Relaxed point defects in InAl2N3 (Cmc21)

Each is one defect in a periodic cell, named by the atoms that it adds and removes. Nearby atoms may have rearranged, and its site needn't be the most stable one. Unless it was free, the lattice is the bulk crystal's, which may come from another functional.

Cl in place of one N atom (Al24ClIn12N35), loosely relaxed in r2SCAN:
72
Lattice="9.7598 0 0 0 0 10.3982 4.8799 -8.4179 5.1991" pbc="T T T"
N 3.062 -0.839 0.669
N 6.695 -0.84 0.667
In 9.76 -1.002 2.399
In 4.88 -3.792 2.563
Al 8.08 -3.718 2.575
Al 11.44 -3.718 2.576
Al 3.177 -0.924 2.562
Al 6.585 -0.925 2.562
N 9.76 -4.484 2.998
N 4.881 -1.66 2.984
N 3.087 -4.751 3.29
N 6.672 -4.752 3.288
N 1.806 -1.987 3.28
N 7.955 -1.99 3.28
Al 8.106 -7.516 5.16
Al 11.413 -7.518 5.16
Al 3.217 -4.664 5.161
Al 6.545 -4.663 5.16
In 9.762 -4.613 5.178
Al 1.66 -1.882 5.164
Al 8.1 -1.883 5.163
In 4.879 -1.801 5.167
In 4.882 -7.567 5.394
N 9.759 -6.746 5.638
N 4.88 -3.924 5.636
N 9.76 -1.201 5.749
N 6.724 -6.414 5.842
N 12.799 -6.42 5.843
N 7.96 -3.636 5.849
N 11.564 -3.637 5.848
N 3.078 -0.818 5.848
N 6.683 -0.82 5.847
Al 6.832 -6.389 7.675
Al 12.691 -6.389 7.677
Al 8.1 -3.672 7.724
Al 11.425 -3.673 7.724
Al 3.23 -0.897 7.735
Al 6.53 -0.898 7.735
In 9.762 -6.588 7.818
In 4.884 -3.773 7.815
In 9.761 -1.103 8.048
N 9.763 -4.438 8.195
N 4.881 -1.656 8.2
N 1.909 -1.984 8.433
N 7.853 -1.984 8.432
N 7.971 -7.578 8.477
N 11.552 -7.578 8.477
N 3.011 -4.722 8.462
N 6.756 -4.722 8.462
Cl 4.881 -6.756 8.705
Al 1.741 -1.961 10.311
Al 8.018 -1.96 10.31
Al 8.084 -7.486 10.382
Al 11.436 -7.488 10.381
Al 3.209 -4.725 10.369
Al 6.552 -4.726 10.369
In 9.76 -4.548 10.391
In 4.878 -1.799 10.385
N 9.759 -1.375 10.453
N 9.76 -6.711 10.777
N 4.879 -3.947 10.769
In 4.879 -7.531 11.052
N 7.919 -3.668 11.086
N 11.601 -3.668 11.087
N 6.719 -6.442 11.154
N 12.799 -6.442 11.153
In 9.761 -6.592 12.959
Al 6.592 -6.502 13.062
Al 12.926 -6.5 13.062
N 4.879 -7.292 13.447
N 7.985 -7.582 13.681
N 11.536 -7.583 13.681

Cl in place of one N atom (Al24ClIn12N35, charge +2), relaxed in HSE06:
72
Lattice="9.7598 0 0 0 0 10.3982 4.8799 -8.4179 5.1991" pbc="T T T"
N 3.084 -0.828 0.675
N 6.677 -0.828 0.675
In 9.762 -1.437 2.487
In 4.883 -3.794 2.579
Al 8.046 -3.768 2.574
Al 11.48 -3.767 2.574
Al 3.223 -0.921 2.561
Al 6.543 -0.921 2.562
N 9.763 -4.456 3.01
N 4.883 -1.682 3.018
N 3.106 -4.782 3.284
N 6.659 -4.781 3.284
N 1.844 -1.999 3.286
N 7.921 -2.001 3.286
Al 8.112 -7.51 5.152
Al 11.41 -7.51 5.152
In 4.881 -7.428 5.161
Al 3.215 -4.668 5.162
Al 6.546 -4.667 5.162
In 9.761 -4.6 5.192
Al 1.684 -1.889 5.187
Al 8.076 -1.89 5.187
In 4.88 -1.801 5.192
N 9.76 -6.722 5.629
N 4.88 -3.925 5.625
N 9.759 -1.16 5.655
N 6.685 -6.444 5.837
N 12.837 -6.446 5.837
N 7.957 -3.645 5.877
N 11.565 -3.644 5.877
N 3.08 -0.826 5.867
N 6.681 -0.826 5.867
Al 6.864 -6.375 7.668
Al 12.664 -6.377 7.668
In 9.763 -6.596 7.801
In 4.883 -3.779 7.786
Al 8.1 -3.686 7.766
Al 11.427 -3.686 7.766
Al 3.223 -0.906 7.76
Al 6.542 -0.906 7.761
In 9.763 -1.08 7.863
N 9.764 -4.468 8.221
N 4.883 -1.678 8.217
Cl 4.886 -7.356 8.285
N 7.981 -7.579 8.471
N 11.544 -7.578 8.472
N 3.069 -4.747 8.471
N 6.697 -4.745 8.472
N 1.83 -1.961 8.477
N 7.935 -1.961 8.477
Al 8.095 -7.496 10.38
Al 11.426 -7.496 10.38
Al 3.207 -4.689 10.375
Al 6.554 -4.688 10.375
In 9.761 -4.599 10.4
Al 1.71 -1.892 10.358
Al 8.051 -1.892 10.358
In 4.88 -1.808 10.389
N 9.76 -6.722 10.807
N 4.88 -3.935 10.801
N 9.76 -1.133 10.781
In 4.881 -7.463 10.88
N 6.707 -6.431 11.095
N 12.815 -6.432 11.095
N 7.956 -3.636 11.08
N 11.566 -3.635 11.08
In 9.763 -6.594 12.977
Al 6.597 -6.516 13.004
Al 12.928 -6.516 13.004
N 4.883 -7.315 13.361
N 7.98 -7.578 13.671
N 11.544 -7.577 13.672

Cl in place of one N atom (Al24ClIn12N35), relaxed in HSE06:
72
Lattice="9.7598 0 0 0 0 10.3982 4.8799 -8.4179 5.1991" pbc="T T T"
N 3.068 -0.844 0.666
N 6.689 -0.843 0.665
In 9.761 -0.986 2.409
In 4.88 -3.79 2.564
Al 8.083 -3.717 2.575
Al 11.438 -3.715 2.576
Al 3.177 -0.927 2.563
Al 6.587 -0.927 2.563
N 9.761 -4.489 3.006
N 4.883 -1.666 2.989
N 3.092 -4.748 3.285
N 6.668 -4.747 3.283
N 1.795 -1.981 3.278
N 7.967 -1.985 3.277
Al 8.106 -7.517 5.159
Al 11.412 -7.517 5.159
Al 3.215 -4.662 5.158
Al 6.546 -4.659 5.156
In 9.76 -4.617 5.177
Al 1.657 -1.881 5.167
Al 8.102 -1.882 5.166
In 4.879 -1.8 5.161
In 4.882 -7.568 5.405
N 9.759 -6.742 5.639
N 4.879 -3.918 5.636
N 6.716 -6.416 5.835
N 12.808 -6.422 5.837
N 7.967 -3.64 5.847
N 11.556 -3.641 5.847
N 9.759 -1.196 5.755
N 3.086 -0.824 5.845
N 6.675 -0.823 5.845
Al 6.831 -6.39 7.67
Al 12.692 -6.389 7.671
Al 8.103 -3.675 7.725
Al 11.423 -3.674 7.726
Al 3.233 -0.901 7.735
Al 6.53 -0.9 7.735
In 9.761 -6.589 7.809
In 4.883 -3.774 7.807
In 9.76 -1.095 8.053
N 9.764 -4.45 8.203
N 4.882 -1.664 8.208
N 1.904 -1.982 8.431
N 7.858 -1.983 8.429
N 7.976 -7.575 8.474
N 11.547 -7.572 8.474
N 3.019 -4.72 8.455
N 6.747 -4.72 8.454
Cl 4.881 -6.746 8.72
Al 1.736 -1.96 10.312
Al 8.021 -1.961 10.311
Al 8.085 -7.487 10.384
Al 11.433 -7.487 10.383
Al 3.21 -4.726 10.369
Al 6.549 -4.726 10.368
In 9.76 -4.559 10.389
In 4.878 -1.804 10.386
N 9.758 -1.363 10.456
N 9.759 -6.71 10.786
N 4.878 -3.942 10.78
In 4.88 -7.534 11.062
N 7.926 -3.674 11.082
N 11.594 -3.672 11.084
N 6.715 -6.445 11.153
N 12.804 -6.446 11.153
In 9.761 -6.59 12.958
Al 6.594 -6.5 13.063
Al 12.927 -6.501 13.063
N 4.881 -7.296 13.446
N 7.99 -7.581 13.678
N 11.531 -7.58 13.678

Cl in place of one N atom (Al24ClIn12N35, charge +1, atomic moments summing to 0.6 μB), relaxed in HSE06:
72
Lattice="9.7598 0 0 0 0 10.3982 4.8799 -8.4179 5.1991" pbc="T T T"
N 3.079 -0.841 0.669
N 6.682 -0.837 0.67
In 9.763 -1.222 2.44
In 4.881 -3.791 2.572
Al 8.07 -3.744 2.575
Al 11.46 -3.743 2.577
Al 3.2 -0.932 2.562
Al 6.569 -0.93 2.563
N 9.765 -4.48 3.007
N 4.886 -1.672 3
N 3.1 -4.772 3.283
N 6.666 -4.767 3.282
N 1.83 -2.003 3.29
N 7.938 -2.005 3.29
In 4.883 -7.48 5.217
Al 8.106 -7.52 5.155
Al 11.412 -7.518 5.154
Al 3.212 -4.667 5.158
Al 6.547 -4.664 5.157
In 9.763 -4.617 5.182
Al 1.673 -1.889 5.179
Al 8.085 -1.891 5.179
In 4.881 -1.807 5.173
N 9.758 -6.74 5.631
N 4.879 -3.929 5.628
N 9.758 -1.176 5.701
N 6.691 -6.438 5.837
N 12.833 -6.444 5.837
N 7.966 -3.651 5.865
N 11.558 -3.648 5.866
N 3.085 -0.828 5.857
N 6.676 -0.825 5.857
Al 6.867 -6.369 7.667
Al 12.659 -6.368 7.667
Al 8.104 -3.685 7.747
Al 11.426 -3.682 7.749
Al 3.231 -0.911 7.747
Al 6.54 -0.909 7.747
In 9.761 -6.598 7.802
In 4.884 -3.781 7.795
In 9.762 -1.085 7.945
N 9.767 -4.463 8.215
N 4.886 -1.676 8.211
N 7.979 -7.581 8.47
N 11.547 -7.578 8.47
Cl 4.882 -7.053 8.475
N 3.046 -4.731 8.468
N 6.723 -4.73 8.466
N 1.865 -1.973 8.452
N 7.902 -1.977 8.451
Al 1.723 -1.922 10.331
Al 8.033 -1.924 10.331
Al 8.089 -7.496 10.379
Al 11.429 -7.494 10.378
Al 3.204 -4.707 10.373
Al 6.556 -4.705 10.371
In 9.762 -4.591 10.398
In 4.881 -1.816 10.388
N 9.757 -1.221 10.6
N 9.758 -6.724 10.795
N 4.879 -3.949 10.79
In 4.881 -7.491 10.963
N 6.714 -6.437 11.118
N 12.808 -6.44 11.117
N 7.947 -3.653 11.079
N 11.574 -3.649 11.081
In 9.762 -6.596 12.968
Al 6.606 -6.506 13.024
Al 12.924 -6.51 13.024
N 4.886 -7.297 13.382
N 7.985 -7.587 13.674
N 11.54 -7.583 13.673

Sn in place of one In atom (Al24In11N36Sn, charge +1), loosely relaxed in r2SCAN:
72
Lattice="9.7598 0 0 0 0 10.3982 4.8799 -8.4179 5.1991" pbc="T T T"
N 3.075 -0.83 0.676
N 6.69 -0.829 0.676
In 4.885 -3.796 2.59
Al 8.089 -3.723 2.568
Al 11.438 -3.723 2.567
In 9.764 -1.015 2.635
Al 3.21 -0.916 2.571
Al 6.558 -0.916 2.571
N 9.763 -4.481 3.008
N 4.884 -1.671 3.011
N 3.079 -4.777 3.272
N 6.689 -4.777 3.273
N 1.813 -1.976 3.273
N 7.955 -1.977 3.275
Al 8.105 -7.514 5.161
Al 11.42 -7.515 5.161
Sn 4.882 -7.422 5.207
Al 3.215 -4.675 5.157
Al 6.55 -4.675 5.158
In 9.762 -4.606 5.191
Al 1.686 -1.896 5.169
Al 8.081 -1.895 5.171
In 4.881 -1.801 5.197
N 9.762 -6.735 5.622
N 4.882 -3.938 5.614
N 9.763 -1.133 5.606
N 6.637 -6.473 5.853
N 12.888 -6.473 5.852
N 7.952 -3.651 5.877
N 11.573 -3.651 5.876
N 3.073 -0.835 5.874
N 6.691 -0.835 5.874
In 9.764 -6.608 7.813
Al 6.556 -6.531 7.786
Al 12.971 -6.531 7.786
In 4.884 -3.801 7.802
Al 8.089 -3.725 7.772
Al 11.438 -3.726 7.772
In 9.764 -1.022 7.777
Al 3.211 -0.917 7.765
Al 6.557 -0.917 7.766
N 4.884 -7.295 8.194
N 9.763 -4.479 8.211
N 4.884 -1.673 8.212
N 7.952 -7.584 8.471
N 11.576 -7.583 8.471
N 3.077 -4.785 8.47
N 6.691 -4.784 8.471
N 1.809 -1.971 8.471
N 7.959 -1.971 8.472
Al 8.084 -7.505 10.37
Al 11.441 -7.505 10.37
In 4.883 -7.418 10.379
Al 3.208 -4.693 10.369
Al 6.558 -4.694 10.37
In 9.762 -4.617 10.393
Al 1.694 -1.888 10.359
Al 8.071 -1.887 10.36
In 4.882 -1.809 10.397
N 9.762 -6.747 10.805
N 4.882 -3.936 10.806
N 9.762 -1.067 10.805
N 6.678 -6.449 11.084
N 12.848 -6.45 11.083
N 7.963 -3.631 11.071
N 11.562 -3.63 11.07
In 9.764 -6.61 12.988
Al 6.573 -6.521 12.974
Al 12.955 -6.52 12.974
N 4.884 -7.29 13.494
N 7.958 -7.586 13.674
N 11.57 -7.585 13.675

Sn in place of one In atom (Al24In11N36Sn, charge -1), loosely relaxed in r2SCAN:
72
Lattice="9.7598 0 0 0 0 10.3982 4.8799 -8.4179 5.1991" pbc="T T T"
N 3.083 -0.836 0.665
N 6.685 -0.832 0.671
In 4.886 -3.836 2.604
Al 8.086 -3.722 2.563
Al 11.441 -3.724 2.562
Al 3.217 -0.924 2.557
Al 6.553 -0.925 2.562
In 9.765 -0.978 2.659
N 9.764 -4.479 3.005
N 4.884 -1.696 3.004
N 3.07 -4.802 3.272
N 6.701 -4.804 3.271
N 1.834 -1.981 3.266
N 7.937 -1.981 3.27
Sn 4.872 -7.402 5.11
Al 8.079 -7.498 5.168
Al 11.442 -7.495 5.172
Al 3.2 -4.716 5.175
Al 6.562 -4.718 5.173
In 9.762 -4.607 5.193
Al 1.686 -1.898 5.15
Al 8.079 -1.901 5.154
In 4.883 -1.814 5.193
N 9.763 -1.183 5.545
N 9.757 -6.745 5.581
N 4.881 -3.947 5.601
N 7.95 -3.639 5.872
N 11.571 -3.635 5.87
N 3.075 -0.835 5.872
N 6.69 -0.838 5.878
N 6.754 -6.424 5.953
N 12.75 -6.41 5.967
In 9.765 -1.005 7.741
In 9.769 -6.611 7.765
Al 6.565 -6.527 7.818
Al 12.957 -6.523 7.824
In 4.883 -3.802 7.784
Al 8.088 -3.719 7.765
Al 11.439 -3.718 7.762
Al 3.2 -0.912 7.767
Al 6.569 -0.913 7.773
N 9.765 -4.48 8.207
N 4.884 -1.664 8.205
N 4.882 -7.267 8.277
N 7.981 -7.603 8.467
N 11.55 -7.606 8.478
N 6.688 -4.754 8.47
N 3.078 -4.75 8.473
N 1.801 -1.968 8.476
N 7.97 -1.97 8.478
Al 8.11 -7.505 10.349
Al 11.417 -7.507 10.356
Al 3.195 -4.675 10.354
Al 6.571 -4.675 10.352
In 9.761 -4.622 10.404
Al 1.668 -1.884 10.379
Al 8.099 -1.883 10.381
In 4.885 -1.809 10.391
In 4.883 -7.393 10.515
N 9.763 -6.754 10.818
N 4.882 -3.94 10.812
N 9.766 -1.171 10.897
N 6.785 -6.396 11.003
N 12.743 -6.396 11.01
N 7.953 -3.625 11.071
N 11.568 -3.626 11.072
N 4.887 -7.306 12.883
Al 6.58 -6.528 12.878
Al 12.952 -6.527 12.885
In 9.767 -6.618 13.003
N 7.942 -7.583 13.667
N 11.59 -7.581 13.672

Sn in place of one In atom (Al24In11N36Sn, charge +1), relaxed in HSE06:
72
Lattice="9.7598 0 0 0 0 10.3982 4.8799 -8.4179 5.1991" pbc="T T T"
N 3.08 -0.832 0.674
N 6.684 -0.831 0.674
In 4.884 -3.796 2.588
Al 8.092 -3.724 2.568
Al 11.436 -3.724 2.568
In 9.764 -1.012 2.629
Al 3.212 -0.916 2.572
Al 6.557 -0.915 2.572
N 9.764 -4.489 3.014
N 4.885 -1.678 3.017
N 3.086 -4.775 3.27
N 6.682 -4.774 3.271
N 1.806 -1.972 3.272
N 7.961 -1.973 3.272
Al 8.105 -7.513 5.162
Al 11.419 -7.512 5.162
Sn 4.882 -7.424 5.202
Al 3.217 -4.678 5.158
Al 6.547 -4.678 5.159
In 9.762 -4.608 5.188
Al 1.683 -1.895 5.171
Al 8.081 -1.895 5.171
In 4.882 -1.803 5.194
N 9.761 -6.73 5.626
N 4.881 -3.933 5.619
N 9.762 -1.127 5.612
N 6.622 -6.482 5.847
N 12.903 -6.483 5.847
N 7.956 -3.656 5.874
N 11.567 -3.655 5.873
N 3.08 -0.839 5.872
N 6.685 -0.837 5.872
In 9.764 -6.607 7.808
Al 6.555 -6.531 7.786
Al 12.975 -6.531 7.786
In 4.885 -3.801 7.798
Al 8.091 -3.726 7.772
Al 11.438 -3.726 7.772
In 9.764 -1.02 7.776
Al 3.214 -0.918 7.766
Al 6.555 -0.917 7.767
N 4.885 -7.302 8.2
N 9.765 -4.485 8.216
N 4.885 -1.681 8.219
N 7.958 -7.58 8.468
N 11.57 -7.578 8.468
N 3.084 -4.782 8.468
N 6.685 -4.781 8.468
N 1.803 -1.967 8.471
N 7.965 -1.967 8.471
Al 8.085 -7.504 10.371
Al 11.439 -7.503 10.37
In 4.882 -7.42 10.38
Al 3.207 -4.692 10.37
Al 6.557 -4.692 10.37
In 9.762 -4.618 10.39
Al 1.69 -1.884 10.362
Al 8.074 -1.884 10.362
In 4.882 -1.81 10.394
N 9.761 -6.74 10.811
N 4.881 -3.931 10.812
N 9.761 -1.049 10.809
N 6.672 -6.452 11.081
N 12.854 -6.452 11.081
N 7.969 -3.631 11.068
N 11.555 -3.631 11.068
In 9.764 -6.609 12.985
Al 6.57 -6.522 12.975
Al 12.959 -6.522 12.974
N 4.885 -7.298 13.507
N 7.963 -7.582 13.673
N 11.565 -7.581 13.673

Sn in place of one In atom (Al24In11N36Sn, atomic moments summing to 0.6 μB), relaxed in HSE06:
72
Lattice="9.7598 0 0 0 0 10.3982 4.8799 -8.4179 5.1991" pbc="T T T"
N 3.078 -0.833 0.675
N 6.684 -0.831 0.675
In 4.884 -3.798 2.589
Al 8.092 -3.722 2.568
Al 11.439 -3.721 2.569
In 9.764 -1.006 2.623
Al 3.212 -0.918 2.571
Al 6.56 -0.916 2.571
N 9.766 -4.482 3.013
N 4.887 -1.675 3.013
N 3.081 -4.776 3.273
N 6.689 -4.774 3.273
N 1.812 -1.972 3.273
N 7.958 -1.974 3.273
Al 8.101 -7.513 5.162
Al 11.421 -7.512 5.162
Sn 4.881 -7.425 5.203
Al 3.21 -4.679 5.162
Al 6.551 -4.679 5.161
In 9.762 -4.613 5.191
Al 1.683 -1.894 5.169
Al 8.079 -1.894 5.17
In 4.881 -1.807 5.194
N 9.759 -6.739 5.618
N 4.879 -3.939 5.615
N 9.76 -1.136 5.604
N 6.647 -6.468 5.859
N 12.875 -6.468 5.86
N 7.955 -3.649 5.876
N 11.566 -3.648 5.877
N 3.078 -0.836 5.873
N 6.684 -0.834 5.873
In 9.765 -6.605 7.801
Al 6.56 -6.531 7.787
Al 12.97 -6.532 7.788
In 4.884 -3.8 7.797
Al 8.091 -3.728 7.771
Al 11.44 -3.727 7.772
In 9.764 -1.012 7.774
Al 3.212 -0.919 7.766
Al 6.56 -0.918 7.767
N 4.886 -7.292 8.204
N 9.766 -4.481 8.217
N 4.887 -1.675 8.214
N 7.96 -7.584 8.471
N 11.57 -7.583 8.473
N 3.082 -4.783 8.472
N 6.688 -4.781 8.471
N 1.808 -1.971 8.47
N 7.963 -1.974 8.47
Al 8.083 -7.504 10.371
Al 11.438 -7.502 10.372
In 4.882 -7.421 10.386
Al 3.205 -4.694 10.371
Al 6.556 -4.692 10.37
In 9.763 -4.616 10.394
Al 1.69 -1.888 10.36
Al 8.071 -1.889 10.361
In 4.882 -1.813 10.392
N 9.759 -6.744 10.808
N 4.88 -3.936 10.81
N 9.759 -1.08 10.806
N 6.681 -6.445 11.081
N 12.843 -6.447 11.082
N 7.962 -3.633 11.071
N 11.56 -3.63 11.072
In 9.765 -6.606 12.986
Al 6.574 -6.521 12.972
Al 12.958 -6.522 12.973
N 4.887 -7.287 13.483
N 7.963 -7.586 13.672
N 11.568 -7.583 13.673

Sn in place of one In atom (Al24In11N36Sn, charge -1), relaxed in HSE06:
72
Lattice="9.7598 0 0 0 0 10.3982 4.8799 -8.4179 5.1991" pbc="T T T"
N 3.087 -0.838 0.664
N 6.68 -0.834 0.666
In 4.885 -3.833 2.6
Al 8.088 -3.726 2.563
Al 11.441 -3.726 2.565
Al 3.219 -0.925 2.56
Al 6.552 -0.924 2.562
In 9.765 -0.98 2.664
N 9.765 -4.488 3.014
N 4.886 -1.702 3.01
N 3.079 -4.804 3.271
N 6.692 -4.803 3.269
N 1.83 -1.98 3.267
N 7.94 -1.98 3.267
Sn 4.872 -7.395 5.123
Al 8.075 -7.493 5.175
Al 11.444 -7.489 5.176
Al 3.2 -4.721 5.18
Al 6.562 -4.724 5.177
In 9.762 -4.608 5.193
Al 1.683 -1.898 5.153
Al 8.081 -1.9 5.153
In 4.883 -1.817 5.19
N 9.761 -1.182 5.548
N 9.757 -6.742 5.584
N 4.881 -3.944 5.607
N 7.955 -3.642 5.866
N 11.566 -3.639 5.867
N 3.082 -0.841 5.874
N 6.683 -0.84 5.875
N 6.746 -6.427 5.961
N 12.757 -6.414 5.972
In 9.765 -1.006 7.737
In 9.767 -6.611 7.758
Al 6.568 -6.523 7.823
Al 12.958 -6.521 7.826
In 4.885 -3.803 7.781
Al 8.093 -3.717 7.762
Al 11.436 -3.718 7.763
Al 3.203 -0.915 7.773
Al 6.568 -0.914 7.774
N 9.765 -4.49 8.213
N 4.886 -1.674 8.213
N 4.884 -7.273 8.277
N 7.988 -7.6 8.467
N 11.542 -7.601 8.473
N 3.084 -4.742 8.472
N 6.685 -4.744 8.468
N 1.792 -1.964 8.479
N 7.977 -1.965 8.477
Al 8.114 -7.506 10.35
Al 11.412 -7.505 10.353
Al 3.192 -4.67 10.355
Al 6.572 -4.67 10.352
In 9.762 -4.622 10.4
Al 1.659 -1.88 10.387
Al 8.107 -1.879 10.385
In 4.884 -1.812 10.391
In 4.884 -7.396 10.519
N 9.762 -6.746 10.827
N 4.882 -3.936 10.819
N 9.765 -1.157 10.911
N 6.786 -6.394 10.992
N 12.741 -6.395 10.997
N 7.963 -3.628 11.068
N 11.559 -3.628 11.072
N 4.887 -7.318 12.824
Al 6.572 -6.531 12.872
Al 12.961 -6.533 12.876
In 9.765 -6.618 13
N 7.943 -7.58 13.668
N 11.585 -7.577 13.669

V in place of one Al atom (Al23In12N36V, atomic moments summing to 1.8 μB), relaxed in r2SCAN:
72
Lattice="9.7598 0 0 0 0 10.3982 4.8799 -8.4179 5.1991" pbc="T T T"
N 3.079 -0.835 0.676
N 6.689 -0.831 0.678
In 4.88 -3.817 2.601
Al 8.089 -3.719 2.572
Al 11.438 -3.726 2.57
In 9.758 -1.024 2.598
Al 3.223 -0.945 2.567
Al 6.556 -0.921 2.571
N 9.762 -4.477 3.015
N 4.892 -1.697 3.011
N 3.072 -4.783 3.278
N 6.692 -4.778 3.261
N 1.814 -1.98 3.277
N 7.95 -1.977 3.281
Al 8.092 -7.511 5.152
Al 11.434 -7.502 5.168
In 4.869 -7.42 5.193
Al 3.201 -4.695 5.17
Al 6.556 -4.685 5.153
In 9.758 -4.607 5.199
Al 1.679 -1.891 5.17
Al 8.084 -1.885 5.17
In 4.881 -1.806 5.197
N 9.759 -6.743 5.605
N 4.878 -3.938 5.606
N 9.762 -1.138 5.614
N 6.686 -6.445 5.799
N 12.824 -6.443 5.875
N 7.951 -3.634 5.873
N 11.566 -3.638 5.877
N 3.075 -0.841 5.883
N 6.687 -0.831 5.876
In 9.767 -6.606 7.79
V 6.554 -6.536 7.794
Al 12.93 -6.527 7.768
In 4.871 -3.797 7.793
Al 8.096 -3.69 7.765
Al 11.436 -3.717 7.769
In 9.772 -0.993 7.799
Al 3.209 -0.92 7.772
Al 6.558 -0.91 7.77
N 4.806 -7.328 8.232
N 9.76 -4.472 8.208
N 4.885 -1.669 8.214
N 8.024 -7.637 8.509
N 11.55 -7.591 8.479
N 3.067 -4.779 8.476
N 6.694 -4.695 8.504
N 1.812 -1.973 8.478
N 7.965 -1.949 8.475
Al 8.101 -7.509 10.394
Al 11.432 -7.5 10.372
In 4.871 -7.422 10.415
Al 3.201 -4.696 10.369
Al 6.556 -4.678 10.389
In 9.758 -4.608 10.397
Al 1.679 -1.89 10.371
Al 8.088 -1.882 10.368
In 4.885 -1.81 10.398
N 9.765 -6.736 10.825
N 4.873 -3.938 10.817
N 9.764 -1.133 10.811
N 6.692 -6.442 11.062
N 12.826 -6.442 11.077
N 7.959 -3.628 11.08
N 11.566 -3.638 11.075
In 9.767 -6.606 13.005
Al 6.561 -6.528 12.963
Al 12.963 -6.528 12.968
N 4.883 -7.281 13.398
N 7.959 -7.588 13.659
N 11.57 -7.583 13.676

V in place of one Al atom (Al23In12N36V, charge +1, atomic moments summing to 0.9 μB), loosely relaxed in r2SCAN:
72
Lattice="9.7598 0 0 0 0 10.3982 4.8799 -8.4179 5.1991" pbc="T T T"
N 3.077 -0.837 0.681
N 6.693 -0.833 0.675
In 4.883 -3.806 2.601
Al 8.088 -3.729 2.571
Al 11.446 -3.729 2.569
In 9.763 -1.051 2.593
Al 3.213 -0.936 2.564
Al 6.56 -0.921 2.566
N 9.767 -4.482 3.004
N 4.884 -1.671 3.015
N 3.082 -4.783 3.277
N 6.69 -4.784 3.28
N 1.82 -1.976 3.277
N 7.951 -1.981 3.275
Al 8.103 -7.52 5.168
Al 11.434 -7.506 5.165
In 4.848 -7.443 5.167
Al 3.209 -4.694 5.167
Al 6.553 -4.673 5.166
In 9.771 -4.61 5.186
Al 1.685 -1.894 5.171
Al 8.087 -1.891 5.167
In 4.887 -1.803 5.201
N 9.76 -6.743 5.613
N 4.883 -3.938 5.622
N 9.765 -1.137 5.601
N 6.674 -6.451 5.876
N 12.836 -6.447 5.874
N 7.961 -3.643 5.872
N 11.573 -3.641 5.876
N 3.078 -0.839 5.883
N 6.694 -0.835 5.875
In 9.796 -6.598 7.788
V 6.541 -6.543 7.789
Al 12.939 -6.514 7.76
In 4.868 -3.796 7.798
Al 8.122 -3.705 7.754
Al 11.443 -3.719 7.768
In 9.771 -1.01 7.793
Al 3.213 -0.92 7.776
Al 6.564 -0.917 7.768
N 4.866 -7.306 8.196
N 9.773 -4.482 8.215
N 4.891 -1.68 8.215
N 7.971 -7.577 8.492
N 11.577 -7.592 8.475
N 3.079 -4.78 8.475
N 6.722 -4.779 8.485
N 1.815 -1.974 8.477
N 7.961 -1.975 8.474
Al 8.093 -7.507 10.412
Al 11.44 -7.507 10.369
In 4.878 -7.429 10.438
Al 3.209 -4.696 10.37
Al 6.557 -4.693 10.404
In 9.77 -4.611 10.403
Al 1.684 -1.895 10.368
Al 8.084 -1.893 10.367
In 4.889 -1.808 10.402
N 9.765 -6.745 10.805
N 4.884 -3.939 10.809
N 9.765 -1.138 10.811
N 6.688 -6.447 11.076
N 12.837 -6.448 11.069
N 7.959 -3.642 11.074
N 11.576 -3.64 11.076
In 9.77 -6.613 12.996
Al 6.565 -6.531 12.975
Al 12.964 -6.527 12.966
N 4.886 -7.291 13.396
N 7.96 -7.587 13.679
N 11.574 -7.587 13.672
